Relaxed structures from a DFT study of Ru(PF3) adsorbed on Ru(0001)

They can include metastable forms and reference structures, such as a clean host or a free molecule. Learned potentials proposed many of the starting structures, and made any amorphous part.

A slab (F3PRu65), relaxed in rev-vdW-DF2 with the first 32 atoms held:
69
Lattice="10.8425 0 0 -5.4212 9.3898 0 0 0 25" pbc="T T F"
Ru 0 1.565 6
Ru 2.711 1.565 6
Ru 5.421 1.565 6
Ru 8.132 1.565 6
Ru -1.355 3.912 6
Ru 1.355 3.912 6
Ru 4.066 3.912 6
Ru 6.777 3.912 6
Ru -2.711 6.26 6
Ru 0 6.26 6
Ru 2.711 6.26 6
Ru 5.421 6.26 6
Ru -4.066 8.607 6
Ru -1.355 8.607 6
Ru 1.355 8.607 6
Ru 4.066 8.607 6
Ru 1.355 0.783 8.138
Ru 4.066 0.783 8.138
Ru 6.777 0.783 8.138
Ru 9.487 0.783 8.138
Ru 0 3.13 8.138
Ru 2.711 3.13 8.138
Ru 5.421 3.13 8.138
Ru 8.132 3.13 8.138
Ru -1.355 5.477 8.138
Ru 1.355 5.477 8.138
Ru 4.066 5.477 8.138
Ru 6.777 5.477 8.138
Ru -2.711 7.825 8.138
Ru 0 7.825 8.138
Ru 2.711 7.825 8.138
Ru 5.421 7.825 8.138
Ru 0.005 1.56 10.266
Ru 2.703 1.572 10.251
Ru 5.418 1.557 10.274
Ru 8.136 1.56 10.276
Ru -1.352 3.913 10.275
Ru 1.362 3.91 10.267
Ru 4.079 3.909 10.252
Ru 6.789 3.908 10.274
Ru -2.702 6.249 10.273
Ru 0.007 6.256 10.281
Ru 2.718 6.255 10.261
Ru 5.424 6.258 10.267
Ru -4.053 8.601 10.255
Ru -1.352 8.612 10.278
Ru 1.364 8.604 10.264
Ru 4.072 8.603 10.263
Ru 6.799 0.798 12.323
Ru 9.49 0.774 12.332
Ru -0.007 3.136 12.349
Ru 5.454 3.148 12.334
Ru 8.14 3.119 12.332
Ru -1.344 5.468 12.332
Ru 1.37 5.462 12.331
Ru 4.061 5.459 12.33
Ru 6.771 5.479 12.326
Ru -2.729 7.772 12.334
Ru 0.015 7.807 12.341
Ru 2.727 7.819 12.32
Ru 5.436 7.84 12.329
Ru 1.245 0.721 12.391
Ru 2.719 3.257 12.386
Ru 4.129 0.731 12.454
Ru 2.429 1.729 14.175
P 4.29 0.276 14.66
F -0.037 8.416 14.793
F 5.076 1.171 15.719
F -2.126 8.885 15.667

A slab (F3PRu65), relaxed in rev-vdW-DF2 with the first 32 atoms held:
69
Lattice="10.8425 0 0 -5.4212 9.3898 0 0 0 25" pbc="T T F"
Ru 0 1.565 6
Ru 2.711 1.565 6
Ru 5.421 1.565 6
Ru 8.132 1.565 6
Ru -1.355 3.912 6
Ru 1.355 3.912 6
Ru 4.066 3.912 6
Ru 6.777 3.912 6
Ru -2.711 6.26 6
Ru 0 6.26 6
Ru 2.711 6.26 6
Ru 5.421 6.26 6
Ru -4.066 8.607 6
Ru -1.355 8.607 6
Ru 1.355 8.607 6
Ru 4.066 8.607 6
Ru 1.355 0.783 8.138
Ru 4.066 0.783 8.138
Ru 6.777 0.783 8.138
Ru 9.487 0.783 8.138
Ru 0 3.13 8.138
Ru 2.711 3.13 8.138
Ru 5.421 3.13 8.138
Ru 8.132 3.13 8.138
Ru -1.355 5.477 8.138
Ru 1.355 5.477 8.138
Ru 4.066 5.477 8.138
Ru 6.777 5.477 8.138
Ru -2.711 7.825 8.138
Ru 0 7.825 8.138
Ru 2.711 7.825 8.138
Ru 5.421 7.825 8.138
Ru 0.009 1.566 10.278
Ru 2.715 1.564 10.28
Ru 5.419 1.56 10.262
Ru 8.145 1.56 10.259
Ru -1.347 3.91 10.261
Ru 1.361 3.899 10.281
Ru 4.07 3.908 10.263
Ru 6.779 3.91 10.267
Ru -2.704 6.259 10.264
Ru 0.005 6.255 10.258
Ru 2.712 6.258 10.264
Ru 5.424 6.258 10.264
Ru -4.06 8.601 10.269
Ru -1.351 8.604 10.267
Ru 1.361 8.602 10.284
Ru 4.071 8.608 10.266
Ru 1.355 0.772 12.332
Ru 4.069 0.789 12.344
Ru 9.494 0.792 12.342
Ru -0.01 3.124 12.332
Ru 2.725 3.126 12.331
Ru 5.421 3.128 12.334
Ru 8.133 3.131 12.33
Ru -1.361 5.481 12.33
Ru 1.355 5.45 12.337
Ru 4.069 5.482 12.33
Ru 6.781 5.48 12.323
Ru -2.696 7.819 12.336
Ru 5.403 7.821 12.334
Ru 6.784 0.952 12.356
Ru -0.123 7.749 12.406
Ru 2.825 7.76 12.398
Ru 1.345 8.521 14.117
F 1.392 5.458 15.379
P 1.206 6.989 15.752
F -0.14 6.842 16.568
F 2.203 7.02 16.981

A slab (F3PRu65), relaxed in rev-vdW-DF2 with the first 32 atoms held:
69
Lattice="10.8425 0 0 -5.4212 9.3898 0 0 0 25" pbc="T T F"
Ru 0 1.565 6
Ru 2.711 1.565 6
Ru 5.421 1.565 6
Ru 8.132 1.565 6
Ru -1.355 3.912 6
Ru 1.355 3.912 6
Ru 4.066 3.912 6
Ru 6.777 3.912 6
Ru -2.711 6.26 6
Ru 0 6.26 6
Ru 2.711 6.26 6
Ru 5.421 6.26 6
Ru -4.066 8.607 6
Ru -1.355 8.607 6
Ru 1.355 8.607 6
Ru 4.066 8.607 6
Ru 1.355 0.783 8.138
Ru 4.066 0.783 8.138
Ru 6.777 0.783 8.138
Ru 9.487 0.783 8.138
Ru 0 3.13 8.138
Ru 2.711 3.13 8.138
Ru 5.421 3.13 8.138
Ru 8.132 3.13 8.138
Ru -1.355 5.477 8.138
Ru 1.355 5.477 8.138
Ru 4.066 5.477 8.138
Ru 6.777 5.477 8.138
Ru -2.711 7.825 8.138
Ru 0 7.825 8.138
Ru 2.711 7.825 8.138
Ru 5.421 7.825 8.138
Ru 0.007 1.565 10.265
Ru 2.716 1.561 10.263
Ru 5.418 1.558 10.264
Ru 8.138 1.561 10.266
Ru -1.348 3.91 10.263
Ru 1.36 3.91 10.262
Ru 4.069 3.91 10.283
Ru 6.781 3.919 10.264
Ru -2.7 6.259 10.279
Ru -0.001 6.261 10.282
Ru 2.715 6.257 10.262
Ru 5.427 6.257 10.263
Ru -4.062 8.605 10.267
Ru -1.35 8.598 10.278
Ru 1.361 8.602 10.263
Ru 4.069 8.601 10.265
Ru 1.36 0.797 12.333
Ru 4.072 0.77 12.341
Ru 6.771 0.785 12.333
Ru 9.495 0.778 12.323
Ru 0.001 3.12 12.331
Ru 8.127 3.134 12.333
Ru -1.365 5.466 12.331
Ru 1.345 5.483 12.339
Ru 6.79 5.478 12.341
Ru -2.715 7.827 12.333
Ru 0.004 7.839 12.331
Ru 2.72 7.828 12.331
Ru 5.411 7.814 12.333
Ru 2.588 3.054 12.405
Ru 5.559 3.05 12.352
Ru 4.071 5.621 12.406
Ru 3.982 3.96 14.118
F 1.317 5.51 15.338
P 2.65 4.747 15.743
F 2.004 3.757 16.794
F 3.196 5.823 16.765

A slab (F3PRu65), relaxed in rev-vdW-DF2 with the first 32 atoms held:
69
Lattice="10.8425 0 0 -5.4212 9.3898 0 0 0 25" pbc="T T F"
Ru 0 1.565 6
Ru 2.711 1.565 6
Ru 5.421 1.565 6
Ru 8.132 1.565 6
Ru -1.355 3.912 6
Ru 1.355 3.912 6
Ru 4.066 3.912 6
Ru 6.777 3.912 6
Ru -2.711 6.26 6
Ru 0 6.26 6
Ru 2.711 6.26 6
Ru 5.421 6.26 6
Ru -4.066 8.607 6
Ru -1.355 8.607 6
Ru 1.355 8.607 6
Ru 4.066 8.607 6
Ru 1.355 0.783 8.138
Ru 4.066 0.783 8.138
Ru 6.777 0.783 8.138
Ru 9.487 0.783 8.138
Ru 0 3.13 8.138
Ru 2.711 3.13 8.138
Ru 5.421 3.13 8.138
Ru 8.132 3.13 8.138
Ru -1.355 5.477 8.138
Ru 1.355 5.477 8.138
Ru 4.066 5.477 8.138
Ru 6.777 5.477 8.138
Ru -2.711 7.825 8.138
Ru 0 7.825 8.138
Ru 2.711 7.825 8.138
Ru 5.421 7.825 8.138
Ru 0.003 1.563 10.267
Ru 2.721 1.556 10.274
Ru 5.428 1.563 10.276
Ru 8.139 1.562 10.263
Ru -1.347 3.909 10.261
Ru 1.365 3.903 10.252
Ru 4.072 3.918 10.273
Ru 6.783 3.907 10.264
Ru -2.704 6.256 10.282
Ru 0.005 6.256 10.267
Ru 2.701 6.263 10.251
Ru 5.42 6.255 10.278
Ru -4.052 8.605 10.274
Ru -1.354 8.604 10.275
Ru 1.362 8.605 10.266
Ru 4.078 8.599 10.255
Ru 1.351 0.786 12.327
Ru 4.08 0.781 12.332
Ru 6.785 0.785 12.332
Ru 9.482 0.762 12.329
Ru 0.013 3.143 12.33
Ru 2.711 3.092 12.334
Ru 5.419 3.103 12.323
Ru 8.145 3.119 12.32
Ru -1.335 5.471 12.331
Ru 6.799 5.475 12.342
Ru -2.697 7.82 12.332
Ru -0.009 7.829 12.349
Ru 5.458 7.866 12.334
Ru 1.248 5.406 12.386
Ru 2.709 7.951 12.392
Ru 4.142 5.449 12.454
Ru 2.427 6.419 14.174
P 4.612 5.524 14.659
F 6.242 5.21 14.797
F 4.228 4.384 15.704
F 4.777 6.765 15.68

A slab (F3PRu65), relaxed in rev-vdW-DF2 with the first 32 atoms held:
69
Lattice="10.8425 0 0 -5.4212 9.3898 0 0 0 25" pbc="T T F"
Ru 0 1.565 6
Ru 2.711 1.565 6
Ru 5.421 1.565 6
Ru 8.132 1.565 6
Ru -1.355 3.912 6
Ru 1.355 3.912 6
Ru 4.066 3.912 6
Ru 6.777 3.912 6
Ru -2.711 6.26 6
Ru 0 6.26 6
Ru 2.711 6.26 6
Ru 5.421 6.26 6
Ru -4.066 8.607 6
Ru -1.355 8.607 6
Ru 1.355 8.607 6
Ru 4.066 8.607 6
Ru 1.355 0.783 8.138
Ru 4.066 0.783 8.138
Ru 6.777 0.783 8.138
Ru 9.487 0.783 8.138
Ru 0 3.13 8.138
Ru 2.711 3.13 8.138
Ru 5.421 3.13 8.138
Ru 8.132 3.13 8.138
Ru -1.355 5.477 8.138
Ru 1.355 5.477 8.138
Ru 4.066 5.477 8.138
Ru 6.777 5.477 8.138
Ru -2.711 7.825 8.138
Ru 0 7.825 8.138
Ru 2.711 7.825 8.138
Ru 5.421 7.825 8.138
Ru 0.001 1.567 10.27
Ru 2.718 1.56 10.269
Ru 5.428 1.564 10.269
Ru 8.138 1.556 10.264
Ru -1.35 3.909 10.257
Ru 1.366 3.914 10.284
Ru 4.069 3.912 10.284
Ru 6.781 3.909 10.261
Ru 2.716 6.241 10.258
Ru -2.707 6.256 10.263
Ru 0.012 6.261 10.259
Ru 5.422 6.261 10.262
Ru -4.064 8.602 10.272
Ru -1.349 8.605 10.274
Ru 1.356 8.605 10.252
Ru 4.072 8.605 10.256
Ru 1.339 0.784 12.334
Ru 4.083 0.778 12.335
Ru 0.013 3.144 12.335
Ru 2.711 3.117 12.334
Ru 5.418 3.139 12.336
Ru -1.356 5.474 12.33
Ru 1.343 5.454 12.331
Ru 4.087 5.457 12.327
Ru 6.782 5.473 12.332
Ru -2.707 7.823 12.322
Ru -0.018 7.841 12.33
Ru 5.438 7.842 12.333
Ru 6.651 0.717 12.396
Ru 9.613 0.723 12.393
Ru 8.137 3.297 12.401
Ru 2.707 7.777 12.474
Ru 8.133 1.588 14.041
P 2.705 7.607 14.653
F 1.505 6.936 15.442
F 3.871 6.878 15.442
F 2.738 8.953 15.584
